Relaxed structures from a DFT study of an adlayer of atomic H on Co(0001)

They can include metastable forms and reference structures, such as a clean host or a free molecule. Learned potentials proposed many of the starting structures, and made any amorphous part.

A slab (Co64H10, net moment 102.2 μB), relaxed in rev-vdW-DF2 with the first 32 atoms held:
74
Lattice="9.913 0 0 -4.9565 8.5849 0 0 0 20" pbc="T T F"
Co 0 1.431 6
Co 2.478 1.431 6
Co 4.957 1.431 6
Co 7.435 1.431 6
Co -1.239 3.577 6
Co 1.239 3.577 6
Co 3.717 3.577 6
Co 6.196 3.577 6
Co -2.478 5.723 6
Co 0 5.723 6
Co 2.478 5.723 6
Co 4.957 5.723 6
Co -3.717 7.87 6
Co -1.239 7.87 6
Co 1.239 7.87 6
Co 3.717 7.87 6
Co 1.239 0.715 8.001
Co 3.717 0.715 8.001
Co 6.196 0.715 8.001
Co 8.674 0.715 8.001
Co 0 2.862 8.001
Co 2.478 2.862 8.001
Co 4.957 2.862 8.001
Co 7.435 2.862 8.001
Co -1.239 5.008 8.001
Co 1.239 5.008 8.001
Co 3.717 5.008 8.001
Co 6.196 5.008 8.001
Co -2.478 7.154 8.001
Co 0 7.154 8.001
Co 2.478 7.154 8.001
Co 4.957 7.154 8.001
Co -0.005 1.433 10.025
Co 2.48 1.433 10.024
Co 4.954 1.436 10.036
Co 7.435 1.435 10.036
Co -1.243 3.575 10.036
Co 1.238 3.578 10.022
Co 3.72 3.574 10.036
Co -2.485 5.722 10.036
Co 0.003 5.724 10.024
Co 2.475 5.725 10.025
Co 4.96 5.722 10.036
Co -3.718 7.867 10.024
Co -1.24 7.87 10.021
Co 1.24 7.867 10.024
Co 3.716 7.87 10.022
Co 6.195 3.577 10.057
Co 1.235 0.718 11.939
Co 3.703 0.704 11.995
Co 6.193 0.707 11.954
Co 8.682 0.703 11.997
Co 7.456 2.849 12.046
Co 0.014 2.861 11.997
Co 2.461 2.859 11.995
Co -1.233 5.014 11.954
Co 1.238 5.01 11.991
Co 3.71 5.012 11.955
Co -2.476 7.172 11.995
Co 0 7.154 11.989
Co 2.476 7.154 11.991
Co 4.95 7.17 11.995
Co 4.935 2.849 12.051
Co 6.196 5.033 12.05
H 6.197 2.131 12.941
H -2.465 4.299 12.941
H 4.942 4.301 12.942
H -1.199 2.123 12.966
H 3.678 2.126 12.964
H 1.236 3.586 12.982
H 1.238 6.439 12.964
H -3.72 6.483 12.964
H -1.235 7.867 12.978
H 3.708 7.867 12.981

A slab (Co64H10, net moment 102.1 μB), relaxed in rev-vdW-DF2 with the first 32 atoms held:
74
Lattice="9.913 0 0 -4.9565 8.5849 0 0 0 20" pbc="T T F"
Co 0 1.431 6
Co 2.478 1.431 6
Co 4.957 1.431 6
Co 7.435 1.431 6
Co -1.239 3.577 6
Co 1.239 3.577 6
Co 3.717 3.577 6
Co 6.196 3.577 6
Co -2.478 5.723 6
Co 0 5.723 6
Co 2.478 5.723 6
Co 4.957 5.723 6
Co -3.717 7.87 6
Co -1.239 7.87 6
Co 1.239 7.87 6
Co 3.717 7.87 6
Co 1.239 0.715 8.001
Co 3.717 0.715 8.001
Co 6.196 0.715 8.001
Co 8.674 0.715 8.001
Co 0 2.862 8.001
Co 2.478 2.862 8.001
Co 4.957 2.862 8.001
Co 7.435 2.862 8.001
Co -1.239 5.008 8.001
Co 1.239 5.008 8.001
Co 3.717 5.008 8.001
Co 6.196 5.008 8.001
Co -2.478 7.154 8.001
Co 0 7.154 8.001
Co 2.478 7.154 8.001
Co 4.957 7.154 8.001
Co -0.003 1.438 10.038
Co 2.479 1.432 10.03
Co 4.954 1.438 10.038
Co 7.435 1.432 10.03
Co -1.238 3.576 10.036
Co 1.236 3.578 10.041
Co 3.718 3.576 10.036
Co 6.193 3.578 10.041
Co -2.483 5.724 10.025
Co 0.001 5.725 10.034
Co 2.474 5.724 10.025
Co 4.957 5.725 10.034
Co -3.715 7.867 10.027
Co -1.236 7.872 10.021
Co 1.241 7.867 10.027
Co 3.72 7.872 10.021
Co 1.235 0.71 11.961
Co 3.714 0.694 11.998
Co 6.192 0.71 11.961
Co 8.67 0.694 11.997
Co -0.005 2.864 12.05
Co 2.476 2.861 11.995
Co 4.951 2.863 12.05
Co 7.433 2.861 11.995
Co -1.262 5.003 11.96
Co 1.248 5.022 11.997
Co 3.694 5.003 11.96
Co 6.205 5.022 11.998
Co -2.469 7.161 11.986
Co 0.001 7.17 11.998
Co 2.488 7.16 11.986
Co 4.958 7.17 11.998
H 3.715 2.145 12.948
H 1.231 2.162 12.947
H 6.189 2.159 12.947
H 0 4.297 12.938
H 4.956 4.296 12.937
H -1.239 2.146 12.95
H -3.684 6.464 12.953
H 1.272 6.462 12.953
H -1.247 7.855 12.989
H 3.71 7.854 12.989

A slab (Co64H10, net moment 102 μB), relaxed in rev-vdW-DF2 with the first 32 atoms held:
74
Lattice="9.913 0 0 -4.9565 8.5849 0 0 0 20" pbc="T T F"
Co 0 1.431 6
Co 2.478 1.431 6
Co 4.957 1.431 6
Co 7.435 1.431 6
Co -1.239 3.577 6
Co 1.239 3.577 6
Co 3.717 3.577 6
Co 6.196 3.577 6
Co -2.478 5.723 6
Co 0 5.723 6
Co 2.478 5.723 6
Co 4.957 5.723 6
Co -3.717 7.87 6
Co -1.239 7.87 6
Co 1.239 7.87 6
Co 3.717 7.87 6
Co 1.239 0.715 8.001
Co 3.717 0.715 8.001
Co 6.196 0.715 8.001
Co 8.674 0.715 8.001
Co 0 2.862 8.001
Co 2.478 2.862 8.001
Co 4.957 2.862 8.001
Co 7.435 2.862 8.001
Co -1.239 5.008 8.001
Co 1.239 5.008 8.001
Co 3.717 5.008 8.001
Co 6.196 5.008 8.001
Co -2.478 7.154 8.001
Co 0 7.154 8.001
Co 2.478 7.154 8.001
Co 4.957 7.154 8.001
Co -0.001 1.431 10.029
Co 2.48 1.432 10.033
Co 4.956 1.435 10.034
Co 7.438 1.435 10.037
Co -1.241 3.572 10.037
Co 1.239 3.579 10.022
Co 3.722 3.574 10.034
Co -2.482 5.721 10.034
Co 0.003 5.722 10.021
Co 2.474 5.726 10.028
Co 4.962 5.721 10.034
Co -3.717 7.868 10.033
Co -1.242 7.871 10.026
Co 1.241 7.868 10.021
Co 3.716 7.868 10.023
Co 6.197 3.576 10.052
Co 1.237 0.717 11.97
Co 3.717 0.708 11.997
Co 6.186 0.701 11.956
Co 8.685 0.702 11.996
Co 7.46 2.847 12.044
Co 0.018 2.859 11.996
Co 2.459 2.88 11.997
Co 4.944 2.852 12.046
Co -1.231 5.024 11.956
Co 1.236 5.01 11.999
Co 3.71 5.012 11.957
Co 6.198 5.024 12.046
Co -2.471 7.158 11.997
Co -0.004 7.156 11.956
Co 2.474 7.156 11.999
Co 4.931 7.162 11.997
H 3.702 2.144 12.947
H 6.192 2.123 12.942
H -2.46 4.307 12.942
H 4.942 4.301 12.943
H -3.723 6.453 12.947
H -1.194 2.12 12.967
H 1.227 3.592 12.992
H 1.226 6.446 12.957
H 3.698 7.872 12.992
H -2.435 8.56 12.95

A slab (Co64H10, net moment 101.9 μB), relaxed in rev-vdW-DF2 with the first 32 atoms held:
74
Lattice="9.913 0 0 -4.9565 8.5849 0 0 0 20" pbc="T T F"
Co 0 1.431 6
Co 2.478 1.431 6
Co 4.957 1.431 6
Co 7.435 1.431 6
Co -1.239 3.577 6
Co 1.239 3.577 6
Co 3.717 3.577 6
Co 6.196 3.577 6
Co -2.478 5.723 6
Co 0 5.723 6
Co 2.478 5.723 6
Co 4.957 5.723 6
Co -3.717 7.87 6
Co -1.239 7.87 6
Co 1.239 7.87 6
Co 3.717 7.87 6
Co 1.239 0.715 8.001
Co 3.717 0.715 8.001
Co 6.196 0.715 8.001
Co 8.674 0.715 8.001
Co 0 2.862 8.001
Co 2.478 2.862 8.001
Co 4.957 2.862 8.001
Co 7.435 2.862 8.001
Co -1.239 5.008 8.001
Co 1.239 5.008 8.001
Co 3.717 5.008 8.001
Co 6.196 5.008 8.001
Co -2.478 7.154 8.001
Co 0 7.154 8.001
Co 2.478 7.154 8.001
Co 4.957 7.154 8.001
Co -0.004 1.433 10.028
Co 2.479 1.431 10.033
Co 4.953 1.433 10.025
Co 7.436 1.431 10.025
Co -1.237 3.577 10.035
Co 1.24 3.576 10.025
Co 3.718 3.576 10.033
Co 6.197 3.579 10.04
Co -2.482 5.725 10.048
Co 0.001 5.721 10.035
Co 2.475 5.726 10.028
Co 4.961 5.722 10.035
Co -3.714 7.866 10.035
Co -1.241 7.867 10.04
Co 1.239 7.868 10.025
Co 3.717 7.869 10.021
Co 6.182 0.723 11.936
Co 1.23 0.72 11.963
Co 3.725 0.721 11.996
Co 8.67 0.71 11.994
Co 7.443 2.842 11.99
Co 0.013 2.858 11.998
Co 2.462 2.871 12.003
Co 4.955 2.851 11.996
Co -1.238 5.007 11.99
Co 1.249 4.999 11.998
Co 3.709 5.013 11.963
Co 6.182 5.001 12.044
Co -2.479 7.169 12.044
Co 0.02 7.156 11.99
Co 2.481 7.16 11.994
Co 4.935 7.167 11.99
H 2.489 0.005 12.946
H 3.744 2.131 12.948
H 4.957 4.281 12.946
H 7.42 4.262 12.935
H -1.22 6.466 12.935
H 6.171 6.453 12.944
H 8.677 2.113 12.957
H 1.229 3.583 12.995
H 1.269 6.452 12.957
H 3.692 7.884 12.986

A slab (Co64H12, net moment 101.2 μB), relaxed in rev-vdW-DF2 with the first 32 atoms held:
76
Lattice="9.913 0 0 -4.9565 8.5849 0 0 0 20" pbc="T T F"
Co 0 1.431 6
Co 2.478 1.431 6
Co 4.957 1.431 6
Co 7.435 1.431 6
Co -1.239 3.577 6
Co 1.239 3.577 6
Co 3.717 3.577 6
Co 6.196 3.577 6
Co -2.478 5.723 6
Co 0 5.723 6
Co 2.478 5.723 6
Co 4.957 5.723 6
Co -3.717 7.87 6
Co -1.239 7.87 6
Co 1.239 7.87 6
Co 3.717 7.87 6
Co 1.239 0.715 8.001
Co 3.717 0.715 8.001
Co 6.196 0.715 8.001
Co 8.674 0.715 8.001
Co 0 2.862 8.001
Co 2.478 2.862 8.001
Co 4.957 2.862 8.001
Co 7.435 2.862 8.001
Co -1.239 5.008 8.001
Co 1.239 5.008 8.001
Co 3.717 5.008 8.001
Co 6.196 5.008 8.001
Co -2.478 7.154 8.001
Co 0 7.154 8.001
Co 2.478 7.154 8.001
Co 4.957 7.154 8.001
Co -0.006 1.434 10.019
Co 2.481 1.43 10.029
Co 4.95 1.434 10.039
Co 7.433 1.433 10.027
Co -1.242 3.577 10.027
Co 1.238 3.578 10.013
Co 3.719 3.575 10.029
Co 6.194 3.578 10.043
Co -2.484 5.727 10.039
Co -0.001 5.726 10.027
Co 2.472 5.727 10.019
Co 4.959 5.722 10.029
Co -3.715 7.868 10.029
Co -1.24 7.87 10.043
Co 1.236 7.869 10.027
Co 3.716 7.87 10.013
Co 1.226 0.723 11.95
Co 3.7 0.726 12.037
Co 6.198 0.714 11.973
Co 8.678 0.703 11.983
Co 7.46 2.847 12.02
Co 0.013 2.864 11.983
Co 2.457 2.874 11.984
Co 4.938 2.871 12.037
Co -1.237 5.007 11.973
Co 1.244 4.995 11.983
Co 3.704 5.016 11.95
Co 6.178 5.019 12.037
Co 0.025 7.14 12.02
Co -2.496 7.164 12.037
Co 2.491 7.157 11.983
Co 4.935 7.167 11.984
H 2.451 0.016 12.947
H 6.213 2.146 12.922
H -2.469 4.277 12.922
H 4.929 4.308 12.947
H -1.222 6.438 12.922
H 0.009 8.57 12.922
H -1.204 2.126 12.95
H 3.681 2.167 12.952
H 1.235 3.579 12.981
H 1.274 6.419 12.95
H 6.159 6.46 12.952
H 3.713 7.872 12.981

A slab (Co64H12, net moment 100.8 μB), relaxed in rev-vdW-DF2 with the first 32 atoms held:
76
Lattice="9.913 0 0 -4.9565 8.5849 0 0 0 20" pbc="T T F"
Co 0 1.431 6
Co 2.478 1.431 6
Co 4.957 1.431 6
Co 7.435 1.431 6
Co -1.239 3.577 6
Co 1.239 3.577 6
Co 3.717 3.577 6
Co 6.196 3.577 6
Co -2.478 5.723 6
Co 0 5.723 6
Co 2.478 5.723 6
Co 4.957 5.723 6
Co -3.717 7.87 6
Co -1.239 7.87 6
Co 1.239 7.87 6
Co 3.717 7.87 6
Co 1.239 0.715 8.001
Co 3.717 0.715 8.001
Co 6.196 0.715 8.001
Co 8.674 0.715 8.001
Co 0 2.862 8.001
Co 2.478 2.862 8.001
Co 4.957 2.862 8.001
Co 7.435 2.862 8.001
Co -1.239 5.008 8.001
Co 1.239 5.008 8.001
Co 3.717 5.008 8.001
Co 6.196 5.008 8.001
Co -2.478 7.154 8.001
Co 0 7.154 8.001
Co 2.478 7.154 8.001
Co 4.957 7.154 8.001
Co -0.006 1.432 10.014
Co 2.478 1.428 10.024
Co 4.947 1.436 10.042
Co 7.432 1.435 10.026
Co -1.242 3.579 10.036
Co 1.234 3.58 10.013
Co 3.72 3.578 10.024
Co 6.192 3.577 10.044
Co -2.479 5.724 10.043
Co -0.004 5.725 10.036
Co 2.474 5.727 10.014
Co 4.961 5.724 10.027
Co -3.716 7.865 10.027
Co -1.241 7.872 10.045
Co 1.234 7.869 10.026
Co 3.716 7.87 10.007
Co 1.225 0.73 11.948
Co 2.457 2.873 11.947
Co 3.697 5.012 11.948
Co 3.694 0.727 12.046
Co 6.192 0.717 11.972
Co 8.676 0.697 11.974
Co 0.02 2.844 11.975
Co 7.443 2.842 12.022
Co 4.935 2.876 12.046
Co -1.231 5.003 12.025
Co 1.264 5 11.975
Co 6.18 5.019 12.032
Co -2.496 7.162 12.032
Co 0.021 7.156 12.022
Co 2.495 7.162 11.974
Co 4.934 7.167 11.98
H 2.44 0.016 12.947
H -1.202 2.101 12.933
H 6.204 2.142 12.932
H 3.672 2.173 12.948
H 0.058 4.259 12.921
H 4.923 4.318 12.947
H 7.43 4.286 12.928
H -1.236 6.446 12.928
H 1.297 6.429 12.933
H 6.158 6.46 12.948
H 0.007 8.58 12.932
H 3.713 7.872 12.98

A slab (Co64H12, net moment 101.2 μB), relaxed in rev-vdW-DF2 with the first 32 atoms held:
76
Lattice="9.913 0 0 -4.9565 8.5849 0 0 0 20" pbc="T T F"
Co 0 1.431 6
Co 2.478 1.431 6
Co 4.957 1.431 6
Co 7.435 1.431 6
Co -1.239 3.577 6
Co 1.239 3.577 6
Co 3.717 3.577 6
Co 6.196 3.577 6
Co -2.478 5.723 6
Co 0 5.723 6
Co 2.478 5.723 6
Co 4.957 5.723 6
Co -3.717 7.87 6
Co -1.239 7.87 6
Co 1.239 7.87 6
Co 3.717 7.87 6
Co 1.239 0.715 8.001
Co 3.717 0.715 8.001
Co 6.196 0.715 8.001
Co 8.674 0.715 8.001
Co 0 2.862 8.001
Co 2.478 2.862 8.001
Co 4.957 2.862 8.001
Co 7.435 2.862 8.001
Co -1.239 5.008 8.001
Co 1.239 5.008 8.001
Co 3.717 5.008 8.001
Co 6.196 5.008 8.001
Co -2.478 7.154 8.001
Co 0 7.154 8.001
Co 2.478 7.154 8.001
Co 4.957 7.154 8.001
Co 0.001 1.43 10.024
Co 2.475 1.432 10.025
Co 4.958 1.43 10.024
Co 7.432 1.432 10.025
Co -1.241 3.579 10.025
Co 1.238 3.578 10.027
Co 3.715 3.579 10.025
Co 6.194 3.578 10.027
Co -2.477 5.723 10.024
Co -0.003 5.724 10.025
Co 2.48 5.723 10.024
Co 4.954 5.724 10.025
Co -3.72 7.872 10.025
Co -1.241 7.87 10.027
Co 1.237 7.872 10.025
Co 3.716 7.87 10.027
Co 1.239 0.716 12.024
Co 3.716 0.737 11.981
Co 6.195 0.716 12.024
Co 8.673 0.737 11.981
Co -0.019 2.852 11.981
Co 2.493 2.853 11.983
Co 4.938 2.852 11.981
Co 7.449 2.853 11.983
Co -1.24 5.008 12.024
Co 1.238 5.029 11.981
Co 3.717 5.008 12.024
Co 6.194 5.029 11.981
Co -2.497 7.145 11.981
Co 0.014 7.146 11.983
Co 2.459 7.144 11.981
Co 4.971 7.146 11.983
H 0.02 0.018 12.927
H 2.453 0.014 12.926
H 4.976 0.018 12.927
H 7.41 0.015 12.926
H 1.233 2.12 12.927
H 6.19 2.12 12.927
H -2.459 4.31 12.927
H -0.025 4.307 12.926
H 2.498 4.31 12.927
H 4.931 4.307 12.926
H -1.245 6.413 12.927
H 3.712 6.412 12.927

A slab (Co64H12, net moment 101.2 μB), relaxed in rev-vdW-DF2 with the first 32 atoms held:
76
Lattice="9.913 0 0 -4.9565 8.5849 0 0 0 20" pbc="T T F"
Co 0 1.431 6
Co 2.478 1.431 6
Co 4.957 1.431 6
Co 7.435 1.431 6
Co -1.239 3.577 6
Co 1.239 3.577 6
Co 3.717 3.577 6
Co 6.196 3.577 6
Co -2.478 5.723 6
Co 0 5.723 6
Co 2.478 5.723 6
Co 4.957 5.723 6
Co -3.717 7.87 6
Co -1.239 7.87 6
Co 1.239 7.87 6
Co 3.717 7.87 6
Co 1.239 0.715 8.001
Co 3.717 0.715 8.001
Co 6.196 0.715 8.001
Co 8.674 0.715 8.001
Co 0 2.862 8.001
Co 2.478 2.862 8.001
Co 4.957 2.862 8.001
Co 7.435 2.862 8.001
Co -1.239 5.008 8.001
Co 1.239 5.008 8.001
Co 3.717 5.008 8.001
Co 6.196 5.008 8.001
Co -2.478 7.154 8.001
Co 0 7.154 8.001
Co 2.478 7.154 8.001
Co 4.957 7.154 8.001
Co 0.001 1.43 10.026
Co 2.478 1.434 10.043
Co 4.957 1.427 10.039
Co 7.432 1.43 10.029
Co -1.24 3.579 10.022
Co 1.24 3.575 10.034
Co 3.713 3.574 10.03
Co 6.195 3.577 10.022
Co -2.476 5.721 10.026
Co -0.003 5.723 10.025
Co 2.478 5.719 10.017
Co 4.957 5.725 10.011
Co -3.718 7.874 10.029
Co -1.242 7.874 10.033
Co 1.236 7.873 10.027
Co 3.719 7.871 10.024
Co 1.222 0.708 12.026
Co 3.715 0.717 12.033
Co 6.212 0.704 12.038
Co 8.674 0.715 11.986
Co -0.022 2.852 11.977
Co 2.488 2.882 12.036
Co 4.958 2.863 11.98
Co 7.439 2.863 11.977
Co -1.241 5.005 12.021
Co 1.25 5.03 11.981
Co 3.73 5.026 11.978
Co 6.176 5.021 11.981
Co -2.484 7.148 11.981
Co 0.01 7.145 11.983
Co 2.466 7.139 11.951
Co 4.956 7.134 11.986
H 1.212 2.138 12.924
H 6.223 2.148 12.928
H 3.717 2.167 12.947
H -2.477 4.301 12.928
H -0.02 4.304 12.918
H 2.502 4.352 12.944
H -1.235 6.406 12.931
H -2.51 8.582 12.934
H 0.022 8.574 12.937
H 2.481 8.581 12.94
H 4.951 8.58 12.942
H 4.946 5.72 12.987

A slab (Co64H14, net moment 100.1 μB), relaxed in rev-vdW-DF2 with the first 32 atoms held:
78
Lattice="9.913 0 0 -4.9565 8.5849 0 0 0 20" pbc="T T F"
Co 0 1.431 6
Co 2.478 1.431 6
Co 4.957 1.431 6
Co 7.435 1.431 6
Co -1.239 3.577 6
Co 1.239 3.577 6
Co 3.717 3.577 6
Co 6.196 3.577 6
Co -2.478 5.723 6
Co 0 5.723 6
Co 2.478 5.723 6
Co 4.957 5.723 6
Co -3.717 7.87 6
Co -1.239 7.87 6
Co 1.239 7.87 6
Co 3.717 7.87 6
Co 1.239 0.715 8.001
Co 3.717 0.715 8.001
Co 6.196 0.715 8.001
Co 8.674 0.715 8.001
Co 0 2.862 8.001
Co 2.478 2.862 8.001
Co 4.957 2.862 8.001
Co 7.435 2.862 8.001
Co -1.239 5.008 8.001
Co 1.239 5.008 8.001
Co 3.717 5.008 8.001
Co 6.196 5.008 8.001
Co -2.478 7.154 8.001
Co 0 7.154 8.001
Co 2.478 7.154 8.001
Co 4.957 7.154 8.001
Co -0.002 1.435 10.017
Co 2.478 1.433 10.029
Co 4.951 1.434 10.028
Co 7.434 1.435 10.017
Co -1.24 3.578 10.024
Co 1.237 3.578 10.03
Co 3.715 3.575 10.029
Co 6.194 3.578 10.029
Co -2.48 5.724 10.023
Co -0.002 5.723 10.024
Co 2.473 5.722 10.017
Co 4.958 5.722 10.017
Co -3.716 7.868 10.017
Co -1.241 7.87 10.029
Co 1.235 7.868 10.016
Co 3.716 7.87 10
Co 1.231 0.713 11.967
Co 3.714 0.715 12.02
Co 6.198 0.714 11.964
Co 8.67 0.692 11.964
Co -0.007 2.845 12.009
Co 7.439 2.844 12.006
Co 2.473 2.864 12.02
Co 4.955 2.864 12.02
Co -1.24 5.008 11.996
Co 1.25 5.022 12.009
Co 3.715 5.016 11.967
Co 6.182 5.02 12.007
Co -2.496 7.16 12.007
Co 0.017 7.159 12.006
Co 2.496 7.168 11.964
Co 4.934 7.167 11.967
H 1.215 2.139 12.929
H 6.211 2.143 12.925
H 8.669 2.112 12.931
H 3.71 2.15 12.936
H -0.002 4.293 12.91
H 2.472 4.317 12.929
H 4.954 4.318 12.927
H 7.429 4.293 12.906
H -1.243 6.443 12.906
H 1.266 6.459 12.931
H 6.164 6.457 12.928
H -2.502 8.573 12.927
H 0.01 8.573 12.925
H 3.717 7.869 12.973

A slab (Co64H14, net moment 100.2 μB), relaxed in rev-vdW-DF2 with the first 32 atoms held:
78
Lattice="9.913 0 0 -4.9565 8.5849 0 0 0 20" pbc="T T F"
Co 0 1.431 6
Co 2.478 1.431 6
Co 4.957 1.431 6
Co 7.435 1.431 6
Co -1.239 3.577 6
Co 1.239 3.577 6
Co 3.717 3.577 6
Co 6.196 3.577 6
Co -2.478 5.723 6
Co 0 5.723 6
Co 2.478 5.723 6
Co 4.957 5.723 6
Co -3.717 7.87 6
Co -1.239 7.87 6
Co 1.239 7.87 6
Co 3.717 7.87 6
Co 1.239 0.715 8.001
Co 3.717 0.715 8.001
Co 6.196 0.715 8.001
Co 8.674 0.715 8.001
Co 0 2.862 8.001
Co 2.478 2.862 8.001
Co 4.957 2.862 8.001
Co 7.435 2.862 8.001
Co -1.239 5.008 8.001
Co 1.239 5.008 8.001
Co 3.717 5.008 8.001
Co 6.196 5.008 8.001
Co -2.478 7.154 8.001
Co 0 7.154 8.001
Co 2.478 7.154 8.001
Co 4.957 7.154 8.001
Co -0.001 1.431 10.031
Co 2.477 1.433 10.032
Co 4.955 1.431 10.031
Co 7.434 1.433 10.032
Co -1.241 3.578 10.028
Co 1.237 3.574 10.026
Co 3.716 3.578 10.028
Co 6.194 3.574 10.025
Co -2.477 5.722 10.015
Co -0.003 5.723 10.016
Co 2.48 5.722 10.015
Co 4.953 5.723 10.016
Co -3.719 7.872 10.02
Co -1.241 7.874 10.027
Co 1.237 7.872 10.02
Co 3.716 7.874 10.027
Co 1.238 0.701 12.016
Co 3.714 0.714 12.019
Co 6.194 0.701 12.016
Co 8.671 0.714 12.019
Co -0.002 2.865 12.011
Co 2.478 2.865 12.012
Co 4.955 2.865 12.011
Co 7.434 2.865 12.013
Co -1.239 5.022 12.013
Co 1.238 5.029 11.965
Co 3.717 5.022 12.013
Co 6.195 5.029 11.965
Co -2.497 7.144 11.973
Co 0.013 7.144 11.973
Co 2.46 7.144 11.973
Co 4.97 7.144 11.973
H 1.234 2.141 12.924
H 6.191 2.141 12.924
H -1.24 2.154 12.935
H 3.716 2.153 12.935
H -2.478 4.327 12.918
H -0.006 4.327 12.918
H 2.478 4.327 12.918
H 4.951 4.328 12.918
H -1.245 6.421 12.923
H 3.712 6.421 12.923
H -4.941 8.572 12.929
H -2.504 8.568 12.93
H 0.015 8.572 12.929
H 2.453 8.568 12.93

A slab (Co64H14, net moment 99.9 μB), relaxed in rev-vdW-DF2 with the first 32 atoms held:
78
Lattice="9.913 0 0 -4.9565 8.5849 0 0 0 20" pbc="T T F"
Co 0 1.431 6
Co 2.478 1.431 6
Co 4.957 1.431 6
Co 7.435 1.431 6
Co -1.239 3.577 6
Co 1.239 3.577 6
Co 3.717 3.577 6
Co 6.196 3.577 6
Co -2.478 5.723 6
Co 0 5.723 6
Co 2.478 5.723 6
Co 4.957 5.723 6
Co -3.717 7.87 6
Co -1.239 7.87 6
Co 1.239 7.87 6
Co 3.717 7.87 6
Co 1.239 0.715 8.001
Co 3.717 0.715 8.001
Co 6.196 0.715 8.001
Co 8.674 0.715 8.001
Co 0 2.862 8.001
Co 2.478 2.862 8.001
Co 4.957 2.862 8.001
Co 7.435 2.862 8.001
Co -1.239 5.008 8.001
Co 1.239 5.008 8.001
Co 3.717 5.008 8.001
Co 6.196 5.008 8.001
Co -2.478 7.154 8.001
Co 0 7.154 8.001
Co 2.478 7.154 8.001
Co 4.957 7.154 8.001
Co -0.001 1.435 10.012
Co 2.481 1.435 10.027
Co 4.956 1.431 10.031
Co 7.431 1.433 10.026
Co -1.241 3.577 10.023
Co 1.237 3.578 10.025
Co 3.715 3.572 10.027
Co 6.194 3.58 10.029
Co -2.482 5.725 10.026
Co -0.001 5.724 10.023
Co 2.474 5.721 10.012
Co 4.956 5.721 10.014
Co -3.716 7.871 10.014
Co -1.243 7.869 10.029
Co 1.235 7.872 10.026
Co 3.713 7.872 10.003
Co 4.934 7.167 11.934
Co 1.222 0.709 11.965
Co 3.715 0.715 12.015
Co 6.205 0.71 12.019
Co 8.69 0.698 11.962
Co -0.002 2.847 12.005
Co 2.473 2.865 12.016
Co 4.956 2.863 12.015
Co 7.434 2.862 12.007
Co -1.241 5.009 11.996
Co 1.251 5.016 12.005
Co 3.715 5.025 11.965
Co 6.178 5.022 12.017
Co 2.501 7.149 11.962
Co -2.499 7.162 12.017
Co -0.001 7.154 12.007
H -1.223 2.128 12.913
H 1.209 2.133 12.925
H 3.712 2.149 12.931
H 6.196 2.152 12.93
H 0.002 4.291 12.906
H 2.475 4.325 12.925
H 4.944 4.32 12.924
H 7.427 4.303 12.915
H -1.253 6.44 12.915
H 1.263 6.434 12.913
H 6.155 6.462 12.925
H -2.509 8.582 12.924
H -0.005 8.581 12.93
H 2.537 8.551 12.918

A slab (Co64H14, net moment 100 μB), relaxed in rev-vdW-DF2 with the first 32 atoms held:
78
Lattice="9.913 0 0 -4.9565 8.5849 0 0 0 20" pbc="T T F"
Co 0 1.431 6
Co 2.478 1.431 6
Co 4.957 1.431 6
Co 7.435 1.431 6
Co -1.239 3.577 6
Co 1.239 3.577 6
Co 3.717 3.577 6
Co 6.196 3.577 6
Co -2.478 5.723 6
Co 0 5.723 6
Co 2.478 5.723 6
Co 4.957 5.723 6
Co -3.717 7.87 6
Co -1.239 7.87 6
Co 1.239 7.87 6
Co 3.717 7.87 6
Co 1.239 0.715 8.001
Co 3.717 0.715 8.001
Co 6.196 0.715 8.001
Co 8.674 0.715 8.001
Co 0 2.862 8.001
Co 2.478 2.862 8.001
Co 4.957 2.862 8.001
Co 7.435 2.862 8.001
Co -1.239 5.008 8.001
Co 1.239 5.008 8.001
Co 3.717 5.008 8.001
Co 6.196 5.008 8.001
Co -2.478 7.154 8.001
Co 0 7.154 8.001
Co 2.478 7.154 8.001
Co 4.957 7.154 8.001
Co -0.006 1.428 10.021
Co 2.488 1.434 10.006
Co 4.957 1.436 10.031
Co 7.442 1.432 10.029
Co -1.245 3.581 10.028
Co 1.235 3.576 10.02
Co 3.723 3.581 10.03
Co 6.194 3.578 10.034
Co -2.48 5.724 10.032
Co -0.002 5.724 10.027
Co 2.473 5.715 10.01
Co 4.959 5.732 10.033
Co -3.722 7.866 10.033
Co -1.245 7.87 10.03
Co 1.228 7.872 10.008
Co 3.714 7.87 10.016
Co 2.452 7.141 11.936
Co 3.714 0.724 12.018
Co 6.211 0.711 11.966
Co 8.683 0.69 12.036
Co 1.276 0.761 11.95
Co 0.005 2.843 11.972
Co 7.436 2.848 12.017
Co 2.466 2.863 11.973
Co 4.955 2.863 12.029
Co -1.238 5.008 12.011
Co 1.244 4.999 12.015
Co 3.714 5.026 11.977
Co 6.182 5.016 12.018
Co -2.493 7.155 12.018
Co 0.007 7.157 12.007
Co 4.922 7.174 12.036
H 2.476 0.031 12.927
H 0.104 0.114 12.911
H 3.687 2.141 12.933
H 6.212 2.136 12.932
H 8.66 2.116 12.94
H 0.019 4.279 12.919
H 2.453 4.298 12.927
H 4.951 4.318 12.935
H 7.426 4.294 12.92
H -1.237 6.446 12.924
H 1.25 6.44 12.932
H 6.155 6.431 12.945
H 0.008 8.582 12.915
H 3.52 7.79 12.983
